Relaxed structures: Fd-3m YRh2(100) on R-3m As(0001)

5 cells of YRh2(100) on 12 of As(0001), with [001] along [1-210]; the film is strained by +4.6% and +0.7% in the plane and −3.1% along its normal. The learned potential PET-MAD placed the film on the substrate, for up to three pairs of terminations. DFT then relaxed up to 6 Å on each side of the interface, with the rest of the substrate held and the rest of the film rigid, and the same atoms of each slab alone.

The interface (96 As, 70 Rh and 35 Y atoms), relaxed in r2SCAN+rVV10:
201
Lattice="7.5307 0 0 -3.7654 19.5653 0 0 0 40.32" pbc="T T F"
As 0.005 0.003 7.189
As 3.77 0.003 7.189
As 1.887 3.264 7.189
As 5.653 3.264 7.189
As 0.005 6.525 7.189
As 3.77 6.525 7.189
As -1.878 9.786 7.189
As 1.888 9.786 7.189
As 0.005 13.047 7.189
As 3.77 13.047 7.189
As -1.878 16.308 7.189
As 1.888 16.308 7.189
As 1.887 1.09 8.483
As 5.652 1.09 8.483
As 0.004 4.351 8.483
As 3.769 4.351 8.483
As 1.887 7.612 8.483
As 5.652 7.612 8.483
As 0.004 10.873 8.483
As 3.769 10.873 8.483
As -1.879 14.134 8.483
As 1.887 14.134 8.483
As 0.004 17.395 8.483
As 3.769 17.395 8.483
As 0.001 2.174 10.781
As 3.766 2.174 10.781
As 1.883 5.435 10.781
As 5.649 5.435 10.781
As 0.001 8.696 10.781
As 3.766 8.696 10.781
As -1.882 11.957 10.781
As 1.883 11.957 10.781
As 0.001 15.218 10.781
As 3.766 15.218 10.781
As -1.882 18.479 10.781
As 1.883 18.479 10.781
As 0 0 12.061
As 3.765 0 12.061
As 1.883 3.261 12.061
As 5.648 3.261 12.061
As 0 6.522 12.061
As 3.765 6.522 12.061
As -1.883 9.783 12.061
As 1.883 9.783 12.061
As 0 13.043 12.061
As 3.765 13.043 12.061
As -1.883 16.304 12.061
As 1.883 16.304 12.061
As 1.883 1.087 14.352
As 5.648 1.087 14.352
As 0 4.348 14.352
As 3.765 4.348 14.352
As 1.883 7.609 14.352
As 5.648 7.609 14.352
As 0 10.87 14.352
As 3.765 10.87 14.352
As -1.883 14.131 14.352
As 1.883 14.131 14.352
As 0 17.391 14.352
As 3.765 17.391 14.352
As -0.02 2.174 15.643
As 5.644 5.437 15.644
As 0.012 8.696 15.638
As -1.879 18.503 15.617
As 1.889 18.465 15.624
As 3.806 2.213 15.695
As 1.879 5.441 15.665
As 3.772 8.698 15.663
As -1.883 11.964 15.67
As 1.88 11.966 15.671
As 0.008 15.223 15.655
As 3.746 15.219 15.653
As 3.774 19.486 17.613
As -0.197 19.512 17.679
As 5.76 3.233 17.754
As 1.545 3.457 18.269
As -2.093 16.051 18.383
As 5.608 1.026 18.708
As -1.388 7.5 18.794
As -0.977 9.883 18.755
As 3.712 13.24 18.834
As 1.767 1.087 18.935
As 3.793 4.228 18.949
As -0.105 17.396 18.897
As 3.43 17.375 18.889
As 1.514 10.25 18.992
As 1.073 6.526 19.566
As 1.92 14.611 19.675
As -0.545 12.856 20.119
As 2.709 8.36 20.318
Rh 1.788 12.276 20.43
Rh 1.422 4.431 20.614
Rh 5.152 8.979 20.629
As 6.544 3.739 20.669
Rh -2.156 16.863 20.699
Rh 5.673 1.159 21.054
As 3.513 2.813 21.056
As 3.756 10.982 21.05
As -0.522 15.099 21.161
As 3.391 18.628 21.201
Y 4.221 5.911 21.343
As -0.732 7.199 21.328
Y 4.31 14.052 21.511
Y 0.882 1.686 21.674
Y 0.275 10.042 21.724
Y 0.463 17.99 21.688
Rh 1.529 7.038 22.173
Rh 1.597 14.904 22.317
Rh 3.192 9.138 22.634
Rh -0.473 12.949 22.587
Rh 5.187 3.28 22.737
Rh -0.514 5.172 22.667
Rh 3.357 16.801 22.719
Rh 3.512 1.072 22.845
Rh -2.255 18.77 22.774
Rh 5.193 11.032 22.868
Y 2.306 4.192 23.53
Y 2.325 12.055 23.483
Y 5.802 8.144 23.742
Y -1.477 15.921 23.698
Y 6.162 0.265 23.775
Rh 3.196 6.952 24.343
Rh 1.366 8.992 24.427
Rh 3.276 14.781 24.42
Rh 1.365 16.763 24.39
Rh 1.471 1.205 24.549
Rh -0.397 3.194 24.482
Rh 5.152 5.141 24.523
Rh -0.355 11.021 24.473
Rh -2.288 13.009 24.499
Rh -0.456 18.751 24.599
Y 0.431 6.176 25.33
Y 4.213 2.257 25.424
Y 4.133 10.131 25.444
Y 0.504 13.934 25.394
Y -3.319 17.799 25.42
Rh 7.053 1.229 26.316
Rh 1.397 3.166 26.341
Rh 3.249 5.13 26.281
Rh 5.078 7.11 26.324
Rh -0.5 9.039 26.283
Rh 1.427 10.914 26.323
Rh 3.309 12.915 26.296
Rh -2.411 14.903 26.339
Rh -0.453 16.814 26.332
Rh 1.454 18.717 26.331
Y 2.358 0.228 27.215
Y 6.123 4.141 27.215
Y 2.358 8.054 27.215
Y -1.408 11.967 27.215
Y 2.358 15.88 27.215
Rh 5.181 1.206 28.122
Rh 3.3 3.163 28.122
Rh 1.415 5.12 28.122
Rh -0.466 7.076 28.122
Rh 5.181 9.033 28.122
Rh 3.3 10.989 28.122
Rh 1.415 12.946 28.122
Rh -0.466 14.902 28.122
Rh -2.35 16.859 28.122
Rh 3.3 18.815 28.122
Y 0.424 2.131 29.043
Y 4.189 6.044 29.043
Y 0.424 9.957 29.043
Y 4.189 13.87 29.043
Y 0.424 17.783 29.043
Rh 3.308 1.234 29.978
Rh 5.198 3.157 29.977
Rh -0.457 5.147 29.978
Rh 1.433 7.069 29.977
Rh 3.308 9.06 29.978
Rh 5.198 10.983 29.977
Rh -0.457 12.973 29.978
Rh 1.433 14.896 29.977
Rh 3.308 16.887 29.978
Rh -2.333 18.809 29.977
Y 6.028 0.143 30.787
Y 2.263 4.056 30.787
Y -1.502 7.97 30.787
Y 2.263 11.883 30.787
Y -1.502 15.796 30.787
Rh 1.334 1.197 31.704
Rh -0.444 3.151 31.735
Rh 5.1 5.11 31.704
Rh 3.321 7.064 31.735
Rh 1.334 9.023 31.704
Rh -0.444 10.977 31.735
Rh -2.431 12.936 31.704
Rh 3.321 14.89 31.735
Rh 1.334 16.849 31.704
Rh -0.444 18.803 31.735
Y 4.229 2.181 32.636
Y 0.464 6.094 32.636
Y 4.229 10.007 32.636
Y 0.464 13.92 32.636
Y -3.302 17.833 32.636
Rh 6.749 1.022 33.187
Rh 2.983 4.935 33.187
Rh -0.782 8.848 33.187
Rh 2.983 12.761 33.187
Rh -0.782 16.674 33.187

The strained slab of Fd-3m YRh2(100) alone (70 Rh and 35 Y atoms), relaxed in r2SCAN+rVV10:
105
Lattice="7.5307 0 0 -3.7654 19.5653 0 0 0 25.6" pbc="T T F"
Rh 5.493 0.973 6.818
Rh 1.727 4.884 6.818
Rh 5.493 8.8 6.818
Rh 1.727 12.711 6.818
Rh -2.038 16.625 6.818
Y 0.47 2.146 7.347
Y 4.233 6.061 7.347
Y 0.469 9.974 7.347
Y 4.236 13.884 7.347
Y 0.467 17.801 7.347
Rh 3.372 1.149 8.324
Rh 5.152 3.088 8.32
Rh -0.393 5.062 8.325
Rh 1.387 7.001 8.319
Rh 3.373 8.974 8.324
Rh 5.151 10.915 8.319
Rh -0.393 12.888 8.324
Rh 1.387 14.826 8.32
Rh 3.373 16.8 8.324
Rh -2.379 18.74 8.319
Y 6.2 0.106 9.191
Y 2.435 4.019 9.191
Y -1.33 7.932 9.19
Y 2.435 11.845 9.191
Y -1.33 15.758 9.191
Rh 1.385 1.212 10.023
Rh 5.15 5.126 10.022
Rh 1.385 9.039 10.022
Rh -2.38 12.952 10.023
Rh 1.385 16.865 10.022
Rh -0.487 3.118 10.07
Rh 3.279 7.031 10.07
Rh -0.487 10.944 10.07
Rh 3.279 14.857 10.07
Rh -0.487 18.77 10.07
Y 4.27 2.1 10.964
Y 0.505 6.013 10.964
Y 4.27 9.926 10.964
Y 0.505 13.839 10.964
Y -3.26 17.752 10.964
Rh 7.059 1.151 11.886
Rh 1.39 3.12 11.913
Rh 3.294 5.065 11.886
Rh 5.155 7.034 11.913
Rh -0.471 8.977 11.886
Rh 1.39 10.946 11.913
Rh 3.294 12.891 11.886
Rh -2.376 14.86 11.914
Rh -0.471 16.804 11.886
Rh 1.39 18.773 11.913
Y 2.353 0.192 12.796
Y 6.118 4.105 12.796
Y 2.353 8.018 12.796
Y -1.413 11.931 12.796
Y 2.353 15.844 12.796
Rh 5.176 1.17 13.702
Rh 3.295 3.127 13.702
Rh 1.41 5.083 13.702
Rh -0.471 7.04 13.702
Rh 5.176 8.996 13.702
Rh 3.295 10.953 13.702
Rh 1.41 12.909 13.702
Rh -0.471 14.866 13.702
Rh -2.355 16.822 13.702
Rh 3.295 18.779 13.702
Y 0.419 2.094 14.624
Y 4.184 6.007 14.624
Y 0.419 9.921 14.624
Y 4.184 13.834 14.624
Y 0.419 17.747 14.624
Rh 3.303 1.198 15.558
Rh 5.193 3.12 15.557
Rh -0.462 5.111 15.558
Rh 1.428 7.033 15.557
Rh 3.303 9.024 15.558
Rh 5.193 10.946 15.557
Rh -0.462 12.937 15.558
Rh 1.428 14.859 15.557
Rh 3.303 16.85 15.558
Rh -2.337 18.772 15.557
Y 6.023 0.107 16.367
Y 2.258 4.02 16.367
Y -1.507 7.933 16.367
Y 2.258 11.846 16.367
Y -1.507 15.759 16.367
Rh 1.329 1.161 17.284
Rh -0.45 3.114 17.316
Rh 5.095 5.074 17.284
Rh 3.316 7.028 17.316
Rh 1.329 8.987 17.284
Rh -0.45 10.941 17.316
Rh -2.436 12.9 17.284
Rh 3.316 14.854 17.316
Rh 1.329 16.813 17.284
Rh -0.449 18.767 17.316
Y 4.224 2.144 18.217
Y 0.459 6.058 18.217
Y 4.224 9.97 18.217
Y 0.459 13.884 18.217
Y -3.307 17.797 18.217
Rh 6.744 0.985 18.767
Rh 2.978 4.898 18.767
Rh -0.787 8.811 18.767
Rh 2.978 12.725 18.767
Rh -0.787 16.638 18.767

The interface (96 As, 70 Rh and 35 Y atoms), relaxed in r2SCAN+rVV10:
201
Lattice="7.5307 0 0 -3.7654 19.5653 0 0 0 40.32" pbc="T T F"
As 0.005 0.003 7.411
As 3.77 0.003 7.411
As 1.887 3.264 7.411
As 5.653 3.264 7.411
As 0.005 6.525 7.411
As 3.77 6.525 7.411
As -1.878 9.786 7.411
As 1.888 9.786 7.411
As 0.005 13.047 7.411
As 3.77 13.047 7.411
As -1.878 16.308 7.411
As 1.888 16.308 7.411
As 1.887 1.09 8.705
As 5.652 1.09 8.705
As 0.004 4.351 8.705
As 3.769 4.351 8.705
As 1.887 7.612 8.705
As 5.652 7.612 8.705
As 0.004 10.873 8.705
As 3.769 10.873 8.705
As -1.879 14.134 8.705
As 1.887 14.134 8.705
As 0.004 17.395 8.705
As 3.769 17.395 8.705
As 0.001 2.174 11.003
As 3.766 2.174 11.003
As 1.883 5.435 11.003
As 5.649 5.435 11.003
As 0.001 8.696 11.003
As 3.766 8.696 11.003
As -1.882 11.957 11.003
As 1.883 11.957 11.003
As 0.001 15.218 11.003
As 3.766 15.218 11.003
As -1.882 18.479 11.003
As 1.883 18.479 11.003
As 0 0 12.283
As 3.765 0 12.283
As 1.883 3.261 12.283
As 5.648 3.261 12.283
As 0 6.522 12.283
As 3.765 6.522 12.283
As -1.883 9.783 12.283
As 1.883 9.783 12.283
As 0 13.043 12.283
As 3.765 13.043 12.283
As -1.883 16.304 12.283
As 1.883 16.304 12.283
As 1.883 1.087 14.574
As 5.648 1.087 14.574
As 0 4.348 14.574
As 3.765 4.348 14.574
As 1.883 7.609 14.574
As 5.648 7.609 14.574
As 0 10.87 14.574
As 3.765 10.87 14.574
As -1.883 14.131 14.574
As 1.883 14.131 14.574
As 0 17.391 14.574
As 3.765 17.391 14.574
As -1.883 11.963 15.836
As -0.002 2.175 15.886
As 3.748 2.167 15.865
As 1.881 5.436 15.885
As 5.657 5.437 15.882
As -0.003 8.708 15.883
As 3.761 8.702 15.878
As 1.88 11.961 15.9
As 0.005 15.226 15.852
As 3.759 15.211 15.895
As -1.887 18.481 15.881
As 1.891 18.479 15.88
As 0.047 13.139 17.787
As 3.908 13.085 17.985
As 1.801 16.286 17.979
As 5.187 2.761 18.5
As 4.062 6.809 18.601
As -3.305 19.163 18.727
As 4.136 10.684 18.845
As -0.527 16.835 18.847
As 1.683 10.29 18.94
As 1.917 14.066 19.089
As 5.925 8.199 19.217
As -1.726 14.412 19.242
As 3.046 0.03 19.336
As 0.13 6.434 19.308
As 5.651 0.513 19.4
As -0.405 3.989 19.396
As 3.741 16.859 19.48
As -0.669 11.66 19.591
As 2.965 3.25 19.733
As 2.389 8.07 19.866
Rh 4.53 7.297 21.105
As 0.224 0.946 21.203
As 3.926 4.954 21.241
Rh 3.325 9.909 21.179
Rh 1.072 11.308 21.161
As 0.369 16.463 21.178
Rh 2.653 1.491 21.339
Rh 0.755 3.345 21.349
Rh 6.442 5.455 21.259
Rh -1.235 13.199 21.329
Rh 4.548 15.285 21.26
Rh 0.733 19.017 21.314
As 4.027 12.266 21.366
Rh 2.683 17.183 21.578
Y -1.383 9.86 21.726
Y 5.417 2.523 21.766
Y 1.864 14.172 22.031
Y -2.032 18.1 21.955
Y 1.551 6.588 22.151
Rh -0.946 15.416 23.009
Rh 2.777 3.698 23.1
Rh 2.795 19.358 23.066
Rh -1.014 7.51 23.201
Rh 1.061 9.46 23.208
Rh 2.699 11.547 23.283
Rh 4.666 5.643 23.402
Rh 4.637 13.556 23.421
Rh 0.972 1.669 23.451
Rh 0.853 17.427 23.451
Y 3.787 8.584 23.903
Y 3.668 0.635 24
Y -0.172 4.45 23.987
Y -0.189 12.332 23.996
Y 3.629 16.276 24.083
Rh -1.001 9.498 24.946
Rh 6.421 1.613 25.009
Rh 4.6 3.532 24.99
Rh 2.675 5.533 25.027
Rh 0.874 7.47 24.98
Rh 0.785 15.266 25.003
Rh -1.137 17.242 25.025
Rh -2.959 19.165 25.017
Rh 4.587 11.421 25.061
Rh 2.644 13.393 25.065
Y 1.791 2.623 25.93
Y 5.567 6.556 25.913
Y 1.775 10.411 25.896
Y -1.972 14.362 25.94
Y 1.78 18.295 25.939
Rh 4.584 1.625 26.83
Rh 6.469 3.582 26.829
Rh 0.819 5.538 26.83
Rh 2.703 7.495 26.829
Rh 4.584 9.451 26.83
Rh -1.062 11.408 26.829
Rh 0.819 13.364 26.83
Rh 2.703 15.321 26.829
Rh -2.946 17.277 26.83
Rh -1.062 19.234 26.829
Y -0.121 0.647 27.736
Y 3.644 4.56 27.736
Y -0.121 8.473 27.736
Y 3.644 12.386 27.736
Y -0.121 16.299 27.736
Rh 2.678 1.621 28.652
Rh 0.85 3.583 28.652
Rh 6.443 5.534 28.652
Rh 4.616 7.496 28.652
Rh 2.678 9.447 28.652
Rh 0.851 11.409 28.652
Rh -1.088 13.36 28.652
Rh -2.915 15.322 28.652
Rh 2.678 17.273 28.652
Rh 0.85 19.235 28.652
Y 5.525 2.603 29.515
Y 1.76 6.516 29.515
Y -2.006 10.429 29.515
Y 1.76 14.342 29.515
Y -2.006 18.255 29.515
Rh 0.771 1.643 30.513
Rh 2.737 3.541 30.531
Rh 4.537 5.556 30.513
Rh -1.028 7.454 30.531
Rh 0.771 9.469 30.513
Rh 2.737 11.367 30.531
Rh 4.537 13.382 30.513
Rh -1.029 15.28 30.531
Rh 0.771 17.295 30.513
Rh 2.737 19.193 30.531
Y 3.641 0.647 31.198
Y -0.124 4.56 31.198
Y 3.641 8.473 31.198
Y -0.124 12.386 31.198
Y 3.641 16.299 31.198
Rh 6.348 1.628 32.241
Rh 4.715 3.562 32.235
Rh 2.582 5.542 32.241
Rh 0.95 7.475 32.235
Rh -1.183 9.454 32.241
Rh 4.715 11.388 32.235
Rh 2.582 13.368 32.241
Rh 0.95 15.301 32.235
Rh -1.183 17.281 32.241
Rh -2.815 19.215 32.235
Y 1.738 2.588 32.989
Y 5.504 6.501 32.989
Y 1.738 10.414 32.989
Y -2.027 14.327 32.989
Y 1.738 18.24 32.989

The strained slab of Fd-3m YRh2(100) alone (70 Rh and 35 Y atoms), relaxed in r2SCAN+rVV10:
105
Lattice="7.5307 0 0 -3.7654 19.5653 0 0 0 25.6" pbc="T T F"
Rh 2.817 1.583 7.089
Rh 0.776 3.533 7.089
Rh -0.949 5.496 7.089
Rh 4.542 7.446 7.089
Rh 2.817 9.409 7.089
Rh 0.776 11.359 7.089
Rh -0.949 13.322 7.089
Rh 4.542 15.272 7.089
Rh 2.817 17.235 7.089
Rh 0.776 19.185 7.089
Y 5.561 2.558 7.64
Y 1.795 6.472 7.639
Y -1.97 10.385 7.639
Y 1.796 14.297 7.64
Y -1.97 18.211 7.639
Rh 0.851 1.55 8.761
Rh 2.74 3.566 8.763
Rh 4.616 5.463 8.761
Rh -1.025 7.48 8.763
Rh 0.851 9.376 8.761
Rh 2.74 11.392 8.763
Rh 4.617 13.289 8.761
Rh -1.025 15.305 8.763
Rh 0.851 17.202 8.761
Rh 2.74 19.218 8.763
Y 3.679 0.602 9.564
Y -0.087 4.515 9.564
Y 3.679 8.428 9.564
Y -0.087 12.341 9.564
Y 3.679 16.254 9.564
Rh 6.467 1.623 10.495
Rh 4.656 3.494 10.494
Rh 2.702 5.536 10.495
Rh 0.891 7.407 10.494
Rh -1.063 9.449 10.495
Rh 4.656 11.32 10.494
Rh 2.702 13.362 10.495
Rh 0.891 15.233 10.494
Rh -1.063 17.275 10.494
Rh -2.874 19.146 10.494
Y 1.796 2.559 11.39
Y 5.561 6.472 11.39
Y 1.796 10.385 11.39
Y -1.969 14.298 11.39
Y 1.796 18.211 11.39
Rh 4.618 1.58 12.349
Rh 6.502 3.537 12.349
Rh 0.853 5.493 12.349
Rh 2.737 7.45 12.349
Rh 4.618 9.407 12.349
Rh -1.028 11.363 12.349
Rh 0.853 13.319 12.349
Rh 2.737 15.276 12.349
Rh -2.913 17.233 12.349
Rh -1.028 19.189 12.349
Y -0.087 0.602 13.255
Y 3.678 4.515 13.255
Y -0.087 8.428 13.255
Y 3.678 12.341 13.255
Y -0.087 16.255 13.255
Rh 2.712 1.576 14.171
Rh 0.884 3.538 14.172
Rh -1.054 5.489 14.171
Rh 4.65 7.451 14.172
Rh 2.712 9.402 14.171
Rh 0.884 11.364 14.172
Rh -1.054 13.316 14.171
Rh -2.881 15.277 14.172
Rh 2.712 17.229 14.171
Rh 0.884 19.191 14.172
Y 5.559 2.558 15.034
Y 1.793 6.471 15.034
Y -1.972 10.384 15.034
Y 1.793 14.297 15.034
Y -1.972 18.21 15.034
Rh 0.805 1.598 16.033
Rh 4.571 5.511 16.033
Rh 0.805 9.424 16.033
Rh 4.571 13.337 16.033
Rh 0.805 17.25 16.033
Rh 2.771 3.496 16.05
Rh -0.995 7.409 16.05
Rh 2.771 11.322 16.05
Rh -0.995 15.236 16.05
Rh 2.771 19.149 16.05
Y 3.675 0.602 16.717
Y -0.091 4.515 16.717
Y 3.675 8.428 16.717
Y -0.091 12.341 16.717
Y 3.675 16.254 16.717
Rh 6.381 1.584 17.76
Rh 4.749 3.518 17.754
Rh 2.616 5.497 17.76
Rh 0.984 7.431 17.754
Rh -1.149 9.41 17.76
Rh 4.749 11.344 17.754
Rh 2.616 13.323 17.76
Rh 0.984 15.257 17.754
Rh -1.149 17.236 17.76
Rh -2.781 19.17 17.754
Y 1.772 2.543 18.508
Y 5.537 6.456 18.508
Y 1.772 10.369 18.508
Y -1.993 14.282 18.508
Y 1.772 18.195 18.508

The interface (96 As, 70 Rh and 35 Y atoms), relaxed in r2SCAN+rVV10:
201
Lattice="7.5307 0 0 -3.7654 19.5653 0 0 0 40.32" pbc="T T F"
As 0.005 0.003 7.298
As 3.77 0.003 7.298
As 1.887 3.264 7.298
As 5.653 3.264 7.298
As 0.005 6.525 7.298
As 3.77 6.525 7.298
As -1.878 9.786 7.298
As 1.888 9.786 7.298
As 0.005 13.047 7.298
As 3.77 13.047 7.298
As -1.878 16.308 7.298
As 1.888 16.308 7.298
As 1.887 1.09 8.592
As 5.652 1.09 8.592
As 0.004 4.351 8.592
As 3.769 4.351 8.592
As 1.887 7.612 8.592
As 5.652 7.612 8.592
As 0.004 10.873 8.592
As 3.769 10.873 8.592
As -1.879 14.134 8.592
As 1.887 14.134 8.592
As 0.004 17.395 8.592
As 3.769 17.395 8.592
As 0.001 2.174 10.89
As 3.766 2.174 10.89
As 1.883 5.435 10.89
As 5.649 5.435 10.89
As 0.001 8.696 10.89
As 3.766 8.696 10.89
As -1.882 11.957 10.89
As 1.883 11.957 10.89
As 0.001 15.218 10.89
As 3.766 15.218 10.89
As -1.882 18.479 10.89
As 1.883 18.479 10.89
As 0 0 12.17
As 3.765 0 12.17
As 1.883 3.261 12.17
As 5.648 3.261 12.17
As 0 6.522 12.17
As 3.765 6.522 12.17
As -1.883 9.783 12.17
As 1.883 9.783 12.17
As 0 13.043 12.17
As 3.765 13.043 12.17
As -1.883 16.304 12.17
As 1.883 16.304 12.17
As 1.883 1.087 14.461
As 5.648 1.087 14.461
As 0 4.348 14.461
As 3.765 4.348 14.461
As 1.883 7.609 14.461
As 5.648 7.609 14.461
As 0 10.87 14.461
As 3.765 10.87 14.461
As -1.883 14.131 14.461
As 1.883 14.131 14.461
As 0 17.391 14.461
As 3.765 17.391 14.461
As -1.891 11.963 15.74
As -0.004 15.208 15.74
As -0.006 2.18 15.767
As 3.764 2.169 15.767
As 5.653 5.44 15.765
As 1.878 5.45 15.764
As 0.003 8.698 15.769
As 3.764 8.685 15.769
As 1.888 11.97 15.762
As 3.773 15.223 15.772
As -1.881 18.478 15.766
As 1.876 18.485 15.762
As -1.832 10.021 17.744
As -0.198 13.334 17.804
As 3.697 6.649 18.016
As 1.205 3.148 18.586
As 0.207 11.017 18.638
As 4.818 3.625 18.724
As -0.201 6.199 18.704
As -1.901 14.918 18.676
As 2.241 0.944 18.827
As 2.193 8.411 18.845
As 1.66 14.787 18.885
As 5.565 7.868 19.019
As 3.972 11.395 18.999
As 6.442 0.151 19.583
As 2.84 4.434 19.996
As 4.417 1.628 20.143
As -0.182 15.969 20.1
As 6.024 4.924 20.414
As 1.743 12.96 20.501
As 0.81 7.39 20.616
As 3.164 9.901 20.783
As 2.984 17.523 20.762
As -2.224 12.062 20.907
As 1.532 0.217 21.109
Y 3.925 6.95 21.2
Y 4.263 14.867 21.202
Y 0.392 2.92 21.394
Y 0.256 10.69 21.48
Y 0.306 18.527 21.473
Rh 6.816 0.204 22.113
Rh 3.195 12.086 22.262
Rh -2.576 17.627 22.321
Rh 4.973 2.115 22.434
Rh 3.147 4.026 22.352
Rh -0.58 8.055 22.434
Rh 5.009 9.941 22.427
Rh 1.287 6.026 22.489
Rh 1.204 13.935 22.534
Rh -0.586 15.784 22.473
Y 6.011 5.084 23.298
Y 2.252 8.901 23.425
Y 2.23 16.674 23.416
Y 2.42 1.238 23.509
Y -1.486 12.956 23.455
Rh 5.133 0.061 24.167
Rh 6.942 2.109 24.154
Rh 1.311 4.024 24.195
Rh 3.229 5.948 24.183
Rh 5.047 7.925 24.167
Rh -0.628 9.972 24.248
Rh 1.331 11.851 24.192
Rh 3.143 13.884 24.245
Rh -2.502 15.78 24.218
Rh -0.626 17.768 24.195
Y -3.399 18.75 25.041
Y 0.321 6.988 25.127
Y 4.128 10.924 25.099
Y 4.222 3.156 25.208
Y 0.34 14.856 25.269
Rh 3.223 0.141 26.048
Rh -0.578 4.064 26.007
Rh 5.065 6.03 26.045
Rh 3.168 7.934 26.015
Rh 1.319 9.928 26.017
Rh -0.552 11.899 26.046
Rh 1.312 17.758 26.025
Rh 1.274 2.108 26.052
Rh -2.482 13.825 26.052
Rh 3.203 15.79 26.076
Y 6.009 1.126 26.943
Y 2.243 5.039 26.943
Y -1.522 8.953 26.943
Y 2.243 12.866 26.943
Y -1.522 16.779 26.943
Rh 1.301 0.148 27.85
Rh 3.185 2.104 27.849
Rh 5.067 4.061 27.85
Rh -0.58 6.017 27.849
Rh 1.301 7.974 27.85
Rh 3.185 9.93 27.849
Rh 5.067 11.887 27.85
Rh -0.58 13.844 27.849
Rh 1.301 15.8 27.85
Rh 3.185 17.757 27.849
Y 0.362 3.081 28.792
Y 4.128 6.994 28.792
Y 0.362 10.907 28.792
Y 4.128 14.82 28.792
Y 0.362 18.733 28.792
Rh 6.973 0.109 29.691
Rh 5.056 2.13 29.683
Rh 3.207 4.022 29.691
Rh 1.291 6.043 29.683
Rh -0.558 7.935 29.691
Rh 5.056 9.956 29.683
Rh 3.207 11.848 29.691
Rh 1.291 13.869 29.683
Rh -0.558 15.761 29.691
Rh -2.475 17.782 29.683
Y 2.245 1.122 30.579
Y 6.01 5.036 30.579
Y 2.245 8.948 30.579
Y -1.52 12.862 30.579
Y 2.245 16.775 30.579
Rh 5.073 0.175 31.463
Rh 6.943 2.066 31.471
Rh 1.307 4.088 31.463
Rh 3.178 5.979 31.471
Rh 5.073 8.002 31.463
Rh -0.587 9.892 31.471
Rh 1.307 11.915 31.463
Rh 3.178 13.805 31.471
Rh -2.458 15.828 31.463
Rh -0.587 17.718 31.471
Y 4.127 3.08 32.497
Y 0.362 6.993 32.497
Y 4.127 10.906 32.497
Y 0.362 14.819 32.497
Y -3.404 18.732 32.497
Rh 3.107 0.162 33.105
Rh 1.395 2.077 33.101
Rh -0.659 4.075 33.105
Rh 5.16 5.99 33.101
Rh 3.107 7.988 33.105
Rh 1.395 9.903 33.101
Rh -0.659 11.901 33.105
Rh -2.371 13.816 33.101
Rh 3.107 15.814 33.105
Rh 1.395 17.729 33.101

The strained slab of Fd-3m YRh2(100) alone (70 Rh and 35 Y atoms), relaxed in r2SCAN+rVV10:
105
Lattice="7.5307 0 0 -3.7654 19.5653 0 0 0 25.6" pbc="T T F"
Y 3.531 6.545 7.042
Y -0.359 18.167 6.971
Y 0.103 10.764 7.141
Y 0.278 3.107 7.175
Y 3.982 14.803 7.174
Rh 3.225 4.028 7.944
Rh -0.564 15.718 7.939
Rh 7.096 0.296 7.973
Rh 5.013 2.242 7.979
Rh 1.056 6.049 7.963
Rh -0.443 8.093 7.963
Rh 4.987 10.086 7.966
Rh 3.267 11.963 7.968
Rh 1.175 13.893 7.973
Rh -2.756 17.774 7.951
Y 2.264 1.139 8.927
Y 5.923 5.135 8.95
Y 2.247 9.012 8.936
Y 2.122 16.901 8.932
Y -1.563 12.9 8.975
Rh 5.036 0.174 9.599
Rh 5.019 7.99 9.585
Rh 1.252 4.041 9.708
Rh 3.083 6.054 9.724
Rh 1.264 11.875 9.652
Rh 3.083 13.891 9.743
Rh -2.538 15.779 9.696
Rh -0.69 17.79 9.704
Rh 6.88 2.168 9.779
Rh -0.662 9.976 9.784
Y 4.096 3.134 10.665
Y 0.327 7.074 10.658
Y 4.093 10.967 10.664
Y 0.323 14.874 10.668
Y -3.447 18.809 10.655
Rh 3.155 0.205 11.52
Rh 5.024 6.072 11.528
Rh 3.163 8.035 11.525
Rh 1.271 9.978 11.547
Rh 3.141 15.863 11.544
Rh 1.248 17.808 11.527
Rh 1.264 2.148 11.557
Rh -0.608 4.128 11.556
Rh -0.6 11.953 11.552
Rh -2.52 13.888 11.559
Y 5.967 1.177 12.454
Y 2.201 5.09 12.454
Y -1.564 9.003 12.454
Y 2.201 12.916 12.454
Y -1.564 16.829 12.454
Rh 1.259 0.199 13.361
Rh 3.143 2.155 13.36
Rh 5.025 4.112 13.361
Rh -0.622 6.068 13.36
Rh 1.259 8.025 13.361
Rh 3.143 9.981 13.36
Rh 5.025 11.938 13.361
Rh -0.622 13.894 13.36
Rh 1.259 15.851 13.361
Rh 3.144 17.807 13.36
Y 0.321 3.132 14.303
Y 4.086 7.045 14.303
Y 0.32 10.958 14.303
Y 4.086 14.871 14.303
Y 0.32 18.784 14.303
Rh 6.931 0.16 15.202
Rh 5.014 2.18 15.194
Rh 3.165 4.073 15.202
Rh 1.249 6.094 15.194
Rh -0.6 7.986 15.202
Rh 5.014 10.007 15.194
Rh 3.165 11.899 15.202
Rh 1.249 13.92 15.194
Rh -0.6 15.812 15.202
Rh -2.517 17.833 15.194
Y 2.203 1.173 16.09
Y 5.968 5.086 16.09
Y 2.203 8.999 16.09
Y -1.562 12.912 16.09
Y 2.203 16.825 16.09
Rh 5.031 0.226 16.974
Rh 6.902 2.116 16.982
Rh 1.265 4.139 16.974
Rh 3.136 6.029 16.982
Rh 5.031 8.052 16.974
Rh -0.629 9.942 16.982
Rh 1.265 11.965 16.974
Rh 3.136 13.855 16.982
Rh -2.5 15.878 16.974
Rh -0.629 17.768 16.982
Y 4.085 3.131 18.008
Y 0.32 7.044 18.008
Y 4.085 10.957 18.008
Y 0.32 14.87 18.008
Y -3.446 18.783 18.008
Rh 3.065 0.212 18.616
Rh 1.353 2.128 18.612
Rh -0.701 4.125 18.616
Rh 5.118 6.041 18.612
Rh 3.065 8.038 18.616
Rh 1.353 9.954 18.612
Rh -0.701 11.951 18.616
Rh -2.413 13.867 18.612
Rh 3.065 15.864 18.616
Rh 1.353 17.78 18.612
